Relaxed point defects in GeSi4 (I41/a)

Each is one defect in a periodic cell, named by the atoms that it adds and removes. Nearby atoms may have rearranged, and its site needn't be the most stable one. Unless it was free, the lattice is the bulk crystal's, which may come from another functional.

One Si vacancy (Ge12Si47), relaxed in r2SCAN:
59
Lattice="4.3353 4.3353 8.2266 0 0 16.4532 17.3411 0 16.4532" pbc="T T T"
Si 3.449 1.737 5.482
Si 1.745 0.874 6.861
Si 6.067 0.822 8.187
Ge 4.568 4.243 8.455
Si 7.737 1.744 9.576
Si 6.692 3.513 10.751
Ge 0.037 0.033 11.006
Si 3.424 1.721 11.021
Si 10.419 0.875 12.337
Si 5.188 2.573 12.307
Si 1.753 0.88 12.429
Si 9.481 2.59 13.663
Si 6.001 0.887 13.753
Si 7.763 1.752 15.05
Si 11.221 3.424 15.061
Ge 4.202 0.073 15.25
Ge 8.687 0.006 16.426
Si 6.894 3.455 16.425
Si 12.115 1.733 16.453
Si 3.224 1.859 16.726
Si 5.178 2.607 17.819
Si 13.867 2.586 17.801
Ge 8.645 4.319 17.835
Si 10.419 0.877 17.852
Si 6.063 0.881 19.167
Si 14.783 0.873 19.161
Si 9.526 2.574 19.23
Ge 12.965 4.332 19.217
Ge 4.207 0.003 20.435
Si 16.617 1.736 20.384
Ge 13.032 0.004 20.589
Si 7.773 1.744 20.569
Si 11.203 3.462 20.636
Si 15.678 3.438 21.821
Ge 17.345 0.007 21.909
Si 12.13 1.751 21.974
Si 6.91 3.447 21.975
Si 13.93 2.614 23.227
Si 5.198 2.545 23.308
Ge 17.365 4.324 23.295
Si 10.418 0.88 23.353
Si 14.764 0.937 24.643
Si 9.526 2.591 24.738
Si 18.241 2.583 24.695
Si 16.485 1.761 26.038
Si 19.957 3.434 26.079
Si 11.279 3.452 26.077
Si 15.617 3.467 27.411
Si 12.167 1.746 27.466
Si 13.937 2.576 28.812
Si 14.828 0.86 30.198
Si 18.232 2.596 30.248
Ge 13.005 4.328 30.177
Si 19.937 3.497 31.594
Si 16.576 1.679 31.654
Si 15.612 3.448 32.909
Ge 17.389 4.334 34.276
Si 18.49 2.508 35.429
Si 19.953 3.46 37.025
